Relaxed structures: amorphous C58Si22H20 at 1.798 g/cm³

A learned potential made each cell by melting and quenching, and DFT then relaxed it at 0 K.

A cell of the glass, at a fixed density (C69H24Si26), relaxed in r2SCAN+rVV10:
119
Lattice="11.35 0 0 0 11.35 0 0 0 11.35" pbc="T T T"
C 5.716 8.607 0.003
C 0.985 7.479 0.138
H 4.646 8.438 0.115
H 4.191 2.193 0.172
C 3.226 0.401 0.563
H 0.59 1.155 0.652
Si 0.777 5.607 0.673
Si 9.803 4.911 0.792
Si 8.878 6.975 0.928
H 6.278 8.639 0.937
H 6.002 3.832 1.238
C 3.025 10.685 1.2
Si 10.58 9.922 1.491
C 6.778 4.467 1.655
Si 1.729 8.213 1.752
C 2.995 9.581 1.94
C 2.116 5.579 2.037
C 9.271 3.816 2.177
C 6.365 5.663 2.161
C 2.788 6.789 2.218
C 7.862 3.702 2.268
C 4.936 5.686 2.45
C 7.476 6.622 2.473
C 2.784 4.451 2.553
C 4.222 4.462 2.642
C 4.173 6.878 2.553
Si 9.922 8.017 2.623
C 10.072 2.813 2.746
C 0.255 8.734 2.755
H 8.276 6.002 2.924
C 4.068 9.345 2.916
C 2.235 3.228 2.984
C 4.756 8.124 2.958
C 7.259 2.737 3.072
C 4.608 3.114 3.072
Si 10.481 0.155 3.153
C 9.417 1.638 3.217
C 0.825 0.838 3.295
C 3.34 2.376 3.306
C 5.83 2.468 3.315
C 7.315 7.812 3.321
Si 0.538 2.633 3.351
C 8.041 1.627 3.479
C 6.101 8.426 3.492
C 4.852 10.342 3.611
C 3.305 1.004 3.679
C 2.002 0.294 3.776
C 4.581 0.366 3.797
C 5.797 1.121 3.789
C 7.121 0.593 3.939
C 8.56 8.443 3.879
C 6.128 9.797 3.904
C 7.33 10.552 4.17
C 8.601 9.847 4.327
Si 0.269 9.403 4.486
C 1.824 10.462 4.71
C 9.977 10.487 4.658
H 2.678 9.784 4.814
Si 9.021 7.066 5.375
H 2.461 5.062 5.61
C 10.179 0.276 5.749
Si 0.006 1.927 5.682
H 9.196 0.68 6.026
Si 11.017 7.981 6.194
Si 1.477 0.131 6.294
H 5.423 0.652 6.433
C 1.964 4.908 6.568
H 5.812 7.367 6.551
H 1.849 3.845 6.792
Si 0.621 6.099 7.026
C 10.958 11.198 7.031
H 7.976 0.132 7.368
C 5.201 0.22 7.418
H 3.539 2.382 7.374
Si 8.1 7.706 7.431
H 3.289 6.489 7.468
Si 3.445 10.814 7.48
C 11.012 2.28 7.567
C 6.183 7.45 7.581
C 2.429 5.856 7.676
C 7.54 10.546 7.723
C 6.18 10.447 7.789
Si 10.474 9.586 7.868
C 11.038 0.971 8.04
H 5.965 6.496 8.081
C 8.526 9.462 8.178
H 6.043 2.008 8.298
C 3.881 2.242 8.407
C 3.537 9.304 8.387
C 5.161 1.375 8.463
Si 5.404 8.895 8.515
H 8.006 4.4 8.712
C 11.143 5.543 8.651
H 4.119 3.258 8.764
Si 11.18 3.644 8.868
Si 9.418 6.408 9.08
Si 2.031 8.801 9.22
Si 1.616 5.925 9.309
C 0.35 9.703 9.412
H 5.278 0.937 9.461
Si 0.495 0.262 9.608
Si 2.465 1.805 9.646
C 8.303 4.972 9.604
C 1.457 3.417 9.826
H 7.382 5.42 10.003
Si 8.138 9.132 9.999
C 9.996 3.146 10.233
C 6.289 8.784 10.158
C 1.934 7.396 10.28
C 9.321 7.745 10.538
C 8.892 4.037 10.664
C 1.815 4.467 10.675
C 10.492 2.097 10.837
H 8.444 10.342 10.827
Si 10.958 8.683 10.901
C 11.248 1.066 11.158
C 3.398 1.505 11.209
H 8.096 3.463 11.151
H 2.785 4.384 11.183

A cell of the glass, at a fixed density (C69H24Si26), relaxed in r2SCAN+rVV10:
119
Lattice="11.35 0 0 0 11.35 0 0 0 11.35" pbc="T T T"
C 2.292 5.056 0.118
C 6.949 3.623 0.225
C 1.307 6.071 0.165
C 4.604 4.357 0.297
Si 8.797 3.967 0.527
C 3.607 5.301 0.637
C 10.833 8.489 0.624
C 5.939 4.568 0.686
C 1.624 7.196 0.935
C 9.15 2.17 1.085
Si 9.737 9.948 1.053
C 6.555 0.511 1.16
C 0.679 8.239 1.285
Si 7.32 2.13 1.528
C 6.303 5.682 1.472
Si 8.192 6.041 1.457
C 3.933 6.449 1.466
C 2.816 7.337 1.698
Si 6.472 9.34 1.707
H 1.365 2.173 1.815
C 5.325 6.59 1.914
H 0.37 3.645 1.98
C 10.799 11.049 1.999
C 8.275 9.373 2.116
C 6.073 11.158 2.215
Si 10.429 1.451 2.264
C 0.578 2.66 2.409
C 1.25 8.893 2.5
C 2.512 8.385 2.685
H 6.994 2.719 2.846
C 5.83 7.732 2.786
Si 8.625 7.775 2.989
H 4.975 8.15 3.33
H 11.21 5.104 3.364
Si 0.009 9.965 3.374
H 3.157 8.685 3.499
C 0.893 2.653 3.841
C 6.987 7.391 3.774
Si 8.585 10.138 3.819
Si 5.814 0.175 4.026
C 9.91 8.737 4.082
C 2.906 0.303 4.22
C 4.053 11.232 4.196
Si 9.811 0.715 4.35
H 6.419 9.258 4.303
C 0.314 5.019 4.353
C 0.773 3.756 4.732
C 6.914 10.163 4.679
Si 1.402 1.113 4.791
C 0.089 11.154 4.829
C 0.32 6.222 5.229
H 1.316 6.661 5.347
Si 6.323 1.983 5.45
Si 10.274 7.503 5.363
Si 7.06 7.094 5.589
H 3.476 7.828 5.555
H 0.03 10.68 5.818
Si 8.618 1.846 5.929
C 8.823 6.464 5.914
H 5.031 8.481 6.003
C 1.186 3.388 6.14
C 7.083 9.984 6.139
C 1.701 2.098 6.273
C 5.748 5.926 6.305
C 4.186 7.919 6.396
C 9.325 5.346 6.635
Si 6.024 4.089 6.725
C 4.58 6.492 6.704
C 7.109 8.728 6.652
Si 11.17 5.534 6.93
Si 7.181 0.313 6.968
Si 8.343 3.85 7.108
H 3.801 5.893 7.189
H 2.038 1.776 7.251
C 0.949 4.194 7.255
H 1.735 7.498 7.258
C 3.463 8.765 7.426
C 2.121 8.44 7.634
H 7.173 8.62 7.736
H 5.075 3.785 7.832
Si 9.979 7.272 7.866
H 5.033 10.147 7.865
C 3.977 9.934 8.008
H 1.329 3.859 8.211
C 1.283 9.355 8.218
H 10.161 11.141 8.233
H 0.216 9.165 8.304
C 1.757 10.589 8.658
C 3.157 10.873 8.684
C 10.826 0.437 8.795
C 0.812 0.245 9.039
Si 6.601 0.458 9.15
Si 9.036 2.916 9.053
C 3.639 0.773 9.354
H 7.543 7.884 9.445
C 4.958 1.214 9.51
C 10.392 1.675 9.484
C 1.306 1.371 9.742
H 9.064 5.197 9.84
C 2.655 1.644 9.923
C 7.631 1.893 9.873
C 0.283 2.26 10.02
H 9.21 10.261 9.98
C 9.564 4.292 10.203
C 5.257 2.378 10.29
C 7.376 7.339 10.375
C 6.619 2.682 10.545
C 0.583 3.534 10.538
C 10.987 4.576 10.538
C 2.95 2.867 10.587
H 6.335 7.132 10.622
Si 9.12 1.159 10.849
Si 10.202 7.27 10.768
C 4.278 3.205 10.866
C 1.938 3.809 10.887
C 0.007 5.857 10.942
C 8.879 10.686 10.934
C 8.403 6.935 11.137
Si 6.988 10.585 11.108

A cell of the glass, at a fixed density (C65H22Si25), relaxed in r2SCAN+rVV10:
112
Lattice="11.1601 0 0 0 11.1601 0 0 0 11.1601" pbc="T T T"
C 8.762 1.278 0.093
C 7.867 0.072 0.216
H 10.22 3.226 0.417
C 5.91 9.134 0.43
C 4.962 7.98 0.598
H 1.786 1.024 0.995
Si 0.949 10.951 1.02
C 8.396 4.17 1.057
C 6.903 0.06 1.166
C 2.197 5.852 1.246
C 9.617 3.256 1.333
C 5.862 10.269 1.255
C 8.874 5.584 1.413
C 8.937 1.897 1.486
H 8.051 6.171 1.83
C 7.254 3.551 1.927
C 6.612 1.197 1.96
C 7.554 2.208 1.968
C 4.888 10.864 2.086
H 9.435 1.185 2.154
Si 0.671 5.117 2.2
C 3.205 6.22 2.214
C 5.298 1.04 2.43
C 10.479 3.846 2.441
Si 4.425 7.609 2.364
C 6.053 4.029 2.525
C 9.991 5.488 2.454
H 5.93 5.112 2.567
C 3.687 10.411 2.601
C 3.35 9.057 2.916
C 4.529 1.99 3.136
C 2.87 0.22 3.235
C 4.998 3.344 3.166
H 10.724 1.966 3.428
H 7.537 6.266 3.483
Si 1.254 10.481 3.492
C 3.238 1.496 3.619
C 10.616 3.019 3.729
H 4.33 4.021 3.698
C 9.639 5.987 3.797
C 2.248 8.89 3.771
Si 2.827 5.821 3.895
C 1.205 5.143 3.98
C 8.356 6.188 4.196
H 9.685 3.047 4.317
C 2.361 2.099 4.688
Si 1.064 3.462 4.736
Si 5.292 7.503 4.877
Si 11.027 5.903 5.07
C 3.808 6.305 5.312
Si 2.359 7.888 5.294
Si 1.054 0.764 5.356
H 2.979 2.409 5.541
C 7.947 6.166 5.58
H 7.614 9.242 5.704
C 6.726 6.754 5.936
H 9.779 10.352 5.88
C 0.721 7.369 5.971
C 4.646 9.093 6.037
C 7.648 10.295 5.971
C 8.876 10.926 6.084
H 4.507 1.812 6.314
C 10.028 4.827 6.259
C 6.451 10.966 6.283
C 5.168 10.299 6.404
C 8.966 1.109 6.495
C 8.77 5.348 6.506
C 1.065 3.942 6.57
C 6.53 1.174 6.665
C 7.773 1.795 6.741
Si 10.626 1.946 6.65
C 3.637 5.817 6.696
C 3.375 8.634 6.735
C 5.313 1.971 7.031
H 7.803 2.848 7.018
H 4.482 10.859 7.042
H 5.539 3.04 7.062
C 10.781 3.845 7.121
C 1.239 11.145 7.094
C 0.561 8.009 7.178
C 6.31 6.949 7.321
Si 2.261 4.941 7.445
Si 4.425 7.145 7.737
Si 1.866 9.442 7.72
C 0.639 1.011 7.798
H 4.918 1.683 8.015
Si 8.742 5.831 8.272
C 7.179 6.8 8.38
Si 10.754 7.15 8.508
Si 10.798 3.965 9.131
H 8.457 2.231 9.278
Si 0.531 1.732 9.497
Si 1.274 5.643 9.499
C 4.39 7.217 9.542
C 9.154 4.753 9.803
H 1.871 1.879 10.126
Si 7.091 7.279 10.137
H 7.021 2.083 10.244
C 8.082 2.357 10.299
Si 1.518 9.388 10.344
C 9.451 9.858 10.332
H 7.114 4.284 10.424
Si 10.505 8.351 10.421
C 8.122 3.908 10.652
C 5.326 6.866 10.715
Si 3.203 7.842 10.746
C 7.038 9.003 10.746
C 8.088 9.998 10.685
Si 10.324 0.322 10.755
Si 9.186 6.39 10.916
H 5.191 5.843 11.098
C 2.176 6.281 11.067

A cell of the glass, at a fixed density (C69H24Si26), relaxed in r2SCAN+rVV10:
119
Lattice="11.35 0 0 0 11.35 0 0 0 11.35" pbc="T T T"
C 1.981 5.515 0.083
C 7.711 11.134 0.139
C 8.043 1.109 0.205
C 0.606 6.243 0.438
C 6.389 10.564 0.432
C 6.692 9.082 0.456
C 3.446 3.187 0.616
C 4.952 5.679 0.673
H 7.051 6.408 0.789
C 6.003 6.722 0.82
C 5.721 8.07 0.811
H 0.248 10.734 0.76
H 11.333 5.469 0.87
C 0.362 8.627 0.891
Si 6.779 2.232 0.955
Si 3.237 1.321 1.128
C 2.407 4.429 1.181
Si 3.904 8.538 1.199
C 0.699 7.356 1.475
C 0.423 9.928 1.463
Si 5.441 0.401 1.711
Si 0.881 3.572 1.715
Si 4.143 4.43 1.824
H 7.281 3.158 2.011
Si 1.394 1.532 2.527
H 10.443 5.196 2.602
H 3.664 8.794 2.651
C 0.981 7.161 2.794
C 0.406 10.315 2.779
C 0.153 0.372 3.047
C 0.023 4.738 2.962
H 5.87 9.923 3.274
C 0.969 5.828 3.445
C 5.717 10.997 3.423
C 4.468 4.043 3.598
H 3.778 2.04 3.804
H 9.315 2.367 3.847
H 11.119 4.118 3.831
C 1.23 8.206 3.766
C 0.584 9.424 3.915
C 10.545 0.559 4.096
H 4.758 4.932 4.17
C 4.086 2.953 4.315
C 9.592 1.491 4.421
C 1.672 5.776 4.608
H 4.784 8.96 4.617
C 5.658 0.049 4.723
H 5.602 1.11 4.96
C 10.544 10.911 5.148
Si 2.041 7.497 5.216
C 0.044 9.816 5.187
H 4.368 6.674 5.346
H 6.665 4.014 5.38
H 7.714 2.717 5.518
C 8.902 1.083 5.646
C 5.006 9.225 5.649
H 6.589 5.718 5.8
C 5.559 10.486 5.887
C 7.858 1.817 6.105
Si 3.717 3.304 6.134
Si 1.97 4.795 6.077
C 3.73 7.192 6.074
C 9.604 11.242 6.135
C 6.453 4.701 6.196
H 9.6 6.26 6.264
Si 11.29 3.687 6.534
C 0.145 9.096 6.453
C 4.514 8.364 6.63
C 5.016 4.571 6.654
C 1.173 8.173 6.65
C 3.132 6.117 7.103
H 2.903 1.171 7.163
C 7.043 1.745 7.309
C 9.601 10.502 7.316
C 5.756 10.843 7.267
Si 9.842 5.359 7.442
C 4.467 5.527 7.488
C 10.538 9.473 7.501
C 3.058 2.189 7.561
C 6.173 0.781 7.79
Si 7.554 4.59 7.778
C 4.689 8.727 7.995
Si 1.864 7.201 8.068
H 8.88 10.71 8.1
Si 1.278 2.835 8.194
C 7.15 2.81 8.284
C 5.386 9.929 8.292
C 10.651 8.744 8.736
Si 5.795 5.938 8.765
Si 11.093 6.87 8.835
C 5.723 1.168 9.187
Si 3.874 1.917 9.249
Si 3.54 8.067 9.371
C 6.521 2.404 9.457
Si 0.415 1.495 10.044
C 10.612 9.303 10.019
Si 5.392 10.779 10.027
Si 1.884 4.087 10.147
C 10.138 0.595 10.366
C 3.691 3.428 10.441
Si 2.439 0.507 10.452
Si 5.227 4.54 10.523
C 9.852 10.543 10.452
C 6.634 3.264 10.688
C 11.067 6.922 10.715
C 9.235 3.009 10.783
C 8.051 3.773 10.773
Si 3.372 9.867 10.758
C 9.184 1.535 10.884
C 10.446 3.714 10.865
H 8.191 4.846 10.919
H 10.315 4.789 10.852
H 10.027 6.659 10.999
H 8.366 7.918 11.004
C 11.14 8.406 10.993
C 8.608 10.15 11.023
C 0.391 3.135 11.054
Si 3.459 6.654 11.33
C 7.962 8.888 11.261

A cell of the glass, at a fixed density (C65H22Si25), relaxed in r2SCAN+rVV10:
112
Lattice="11.1601 0 0 0 11.1601 0 0 0 11.1601" pbc="T T T"
H 2.216 2.805 0.106
C 1.873 4.92 0.198
C 2.921 7.596 0.155
C 6.199 9.41 0.347
H 9.231 7.056 0.417
Si 10.996 9.536 0.438
C 3.874 8.64 0.485
C 1.642 3.591 0.582
Si 1.047 0.397 0.944
C 1.255 5.977 0.914
C 1.704 7.336 0.853
Si 8.743 9.346 1.209
H 5.196 3.895 1.3
H 4.659 6.317 1.258
C 9.079 7.474 1.425
H 6.097 9.53 1.431
C 0.864 8.345 1.617
C 0.831 3.215 1.663
H 4.242 10.327 1.733
C 3.743 9.35 1.788
H 8.238 6.935 1.884
C 0.368 5.636 1.975
H 6.181 6.143 2.014
C 0.65 1.828 2.071
C 4.965 4.443 2.211
C 5.101 5.912 2.18
Si 1.981 9.773 2.321
C 0.287 4.326 2.423
H 4.751 1.826 2.47
Si 10.645 7.204 2.455
C 8.184 10.104 2.829
C 4.595 3.786 3.345
Si 4.549 8.527 3.338
C 4.427 2.296 3.402
C 4.666 6.674 3.384
H 3.373 2.038 3.567
Si 11.096 1.495 3.793
Si 6.899 9.327 3.85
Si 9.44 10.905 3.935
H 5.005 1.867 4.228
Si 0.16 3.864 4.204
C 10.121 7.282 4.239
C 2.319 9.901 4.244
C 4.387 4.552 4.525
H 1.606 3.753 4.631
C 4.442 5.956 4.575
C 3.332 9.062 4.641
Si 8.109 7.347 4.941
Si 10.269 8.945 5.037
Si 10.645 5.831 5.325
C 0.841 0.76 5.361
C 1.564 10.532 5.397
H 4.174 4.018 5.45
H 1.524 1.542 5.717
C 8.952 0.41 5.841
C 8.655 1.807 5.927
C 4.372 6.61 5.917
C 8.5 3.041 6
Si 8.618 4.856 5.995
Si 7.628 10.137 6.032
C 0.497 9.58 6.05
C 8.829 8.684 6.213
H 2.341 10.678 6.158
Si 3.401 8.215 6.342
Si 6.031 7.472 6.359
H 4.156 5.873 6.703
Si 10.747 11.145 6.668
C 0.536 6.436 6.814
Si 1.142 8.209 7.167
Si 7.691 6.36 7.473
C 0.709 5.555 7.752
Si 5.066 8.927 7.911
Si 8.879 8.329 8.064
C 4.614 10.669 8.335
H 2.655 9.824 8.465
C 3.244 10.74 8.513
C 5.401 0.64 8.68
C 0.434 4.653 8.703
C 10.759 10.831 8.674
C 2.577 0.754 8.827
C 6.796 0.514 8.881
C 4.756 1.913 8.875
C 3.298 1.968 8.872
C 1.118 3.381 8.998
C 2.577 3.206 9.073
Si 11.004 8.97 9.108
C 9.41 0.092 9.151
C 7.565 1.651 9.189
C 0.208 2.347 9.234
C 5.567 3.075 9.151
C 10.236 4.856 9.223
H 6.415 5.728 9.205
C 9.03 1.416 9.295
C 9.952 2.509 9.299
C 6.986 2.93 9.339
H 9.889 5.883 9.288
Si 7.881 10.157 9.264
C 4.808 4.297 9.351
C 5.371 5.583 9.443
C 9.404 3.808 9.474
C 3.395 4.277 9.513
Si 0.91 0.701 9.59
H 6.386 7.875 9.602
C 5.301 8.036 9.658
C 4.662 6.718 9.765
H 7.687 4.977 9.911
C 7.975 3.934 9.962
C 2.836 5.29 10.361
C 3.406 6.567 10.419
C 5.043 8.827 10.898
H 7.99 3.705 11.043
C 7.464 9.643 11.02
